Relaxed surfaces of TaTc3V4 (Im-3m)

Miller indices refer to the conventional cell with roughly a = 6.1 Å. A slab's termination, or an adsorbate's site, needn't be the most stable one. Unless it was free, the lattice is the bulk crystal's, which may come from another functional.

A (110) slab (3 Ta, 9 Tc and 12 V atoms), relaxed in r2SCAN with the first 8 atoms held:
24
Lattice="5.2625 0 0 -1.7542 4.9615 0 0 0 25.6419" pbc="T T F"
Ta 0 0 11.747
V 2.631 0 11.747
V -0.877 2.481 11.747
Tc 1.754 2.481 11.747
V 0.877 1.24 13.895
Tc 3.508 1.24 13.895
Tc 0 3.721 13.895
V 2.631 3.721 13.895
Ta 1.754 2.481 7.367
Tc 0 0 7.538
V 2.631 0 7.576
V -0.877 2.481 7.576
V 0.881 1.246 9.587
Tc 3.487 1.255 9.589
Tc 0.021 3.706 9.589
V 2.627 3.715 9.587
Ta 1.754 2.481 16.043
Tc 0 0 16.06
V 2.631 0 16.061
V -0.877 2.481 16.061
V 0.853 1.206 18.128
Tc 3.505 1.243 18.091
Tc 0.003 3.719 18.091
V 2.655 3.755 18.128

A (211) slab (5 Ta, 15 Tc and 20 V atoms), relaxed in r2SCAN with the first 16 atoms held:
40
Lattice="5.2625 0 0 0 8.5936 0 0 0 26.0634" pbc="T T F"
Ta 1.754 0 11.171
V 4.385 0 11.171
Tc 1.754 4.297 11.171
V 4.385 4.297 11.171
Tc 0 2.148 12.411
V 2.631 2.148 12.411
Tc 0 6.445 12.411
V 2.631 6.445 12.411
V 0.877 0 13.652
Tc 3.508 0 13.652
V 0.877 4.297 13.652
Ta 3.508 4.297 13.652
Tc 1.754 2.148 14.892
V 4.385 2.148 14.892
Tc 1.754 6.445 14.892
V 4.385 6.445 14.892
V 4.246 2.011 7.646
Tc 1.716 2.127 7.648
Tc 1.716 6.466 7.648
V 4.246 6.583 7.646
Ta 5.261 4.297 8.584
V 2.539 0 8.659
Tc 5.202 0 8.724
V 2.652 4.297 8.69
V 0.905 2.173 9.905
Tc 3.53 2.156 9.927
V 0.905 6.421 9.905
Tc 3.53 6.437 9.927
V 2.609 0 16.146
Ta 5.237 0 16.146
Tc 0.006 4.297 16.147
V 2.604 4.297 16.138
V 0.91 2.129 17.382
Tc 3.521 2.158 17.382
Tc 3.521 6.435 17.382
V 0.91 6.464 17.382
Tc 1.798 0 18.423
V 4.474 4.297 18.37
V 4.336 0 18.495
Ta 1.833 4.297 18.57

A (310) slab (6 Ta, 18 Tc and 24 V atoms), relaxed in r2SCAN with the first 16 atoms held:
48
Lattice="6.0766 0 0 -3.0383 9.6079 0 0 0 25.4687" pbc="T T F"
V 1.519 1.922 11.293
V 4.557 1.922 11.293
Tc 0 6.726 11.293
Tc 3.038 6.726 11.293
Tc 0 0 12.254
Ta 3.038 0 12.254
V -1.519 4.804 12.254
V 1.519 4.804 12.254
Tc 0 2.882 13.215
Tc 3.038 2.882 13.215
V -1.519 7.686 13.215
V 1.519 7.686 13.215
V 1.519 0.961 14.176
V 4.557 0.961 14.176
Tc 0 5.765 14.176
Ta 3.038 5.765 14.176
Tc 3.038 4.671 7.633
Tc 0 4.904 7.672
V -1.461 9.596 7.681
V 1.461 9.596 7.681
Ta 3.038 7.614 8.282
V 1.563 2.994 8.373
V 4.514 2.994 8.373
Tc 0 7.783 8.442
Tc 0 0.941 9.325
Tc 3.038 0.993 9.344
V -1.503 5.758 9.377
V 1.503 5.758 9.377
Ta 0 3.824 10.331
Tc 3.038 3.834 10.357
V -1.54 8.62 10.352
V 1.54 8.62 10.352
V 1.52 3.828 15.097
V 4.556 3.828 15.097
Tc 3.038 8.672 15.109
Tc 0 8.643 15.171
V -1.511 6.732 16.078
V 1.511 6.732 16.078
Ta 0 1.909 16.152
Tc 3.038 1.939 16.157
Tc 0 4.797 17.034
V -1.514 9.502 17.05
V 1.514 9.502 17.05
Tc 3.038 4.814 17.054
V 1.574 3.135 17.845
V 4.503 3.135 17.845
Tc 3.038 7.862 17.83
Ta 0 7.455 17.965

A (321) slab (7 Ta, 21 Tc and 28 V atoms), relaxed in r2SCAN with the first 20 atoms held:
56
Lattice="5.2625 0 0 -1.7542 13.1269 0 0 0 26.2682" pbc="T T F"
Tc 1.754 0.938 11.51
V 4.385 0.938 11.51
V 0.877 7.501 11.51
Ta 3.508 7.501 11.51
Tc 1.754 5.157 12.322
V 4.385 5.157 12.322
V 0.877 11.72 12.322
Tc 3.508 11.72 12.322
Ta 0 2.813 13.134
V 2.631 2.813 13.134
V -0.877 9.376 13.134
Tc 1.754 9.376 13.134
V 0.877 0.469 13.946
Tc 3.508 0.469 13.946
Tc 0 7.032 13.946
V 2.631 7.032 13.946
V 0.877 4.688 14.758
Tc 3.508 4.688 14.758
Ta 0 11.252 14.758
V 2.631 11.252 14.758
V 2.691 12.611 7.612
Tc 0 12.594 7.668
Ta 1.667 3.754 8.304
V 0.785 10.299 8.353
Tc 3.474 10.313 8.38
V 4.289 3.711 8.504
Tc -0.011 1.416 9.07
V 2.592 1.383 9.055
V -0.846 7.956 9.095
Tc 1.724 7.984 9.155
Tc -0.013 5.634 9.867
V 2.602 5.667 9.868
V -0.855 12.18 9.899
Ta 1.777 12.193 9.901
V 0.899 3.294 10.692
Tc 3.499 3.288 10.679
Tc -0.005 9.831 10.699
V 2.632 9.826 10.682
Tc 1.78 2.34 15.579
V 4.388 2.348 15.582
V 0.849 8.878 15.592
Tc 3.487 8.898 15.572
V 2.628 0.015 16.398
Tc 5.239 0.021 16.367
V 4.367 6.523 16.373
Ta 1.738 6.525 16.476
Tc 0.011 4.194 17.131
V 2.653 4.16 17.102
V -0.79 10.782 17.234
Tc 1.817 10.794 17.166
Tc 0.043 8.5 17.808
V 2.777 8.611 17.835
V 0.906 1.84 17.879
Ta 3.551 1.92 18.072
V 2.744 12.631 18.581
Tc 0.024 12.732 18.597
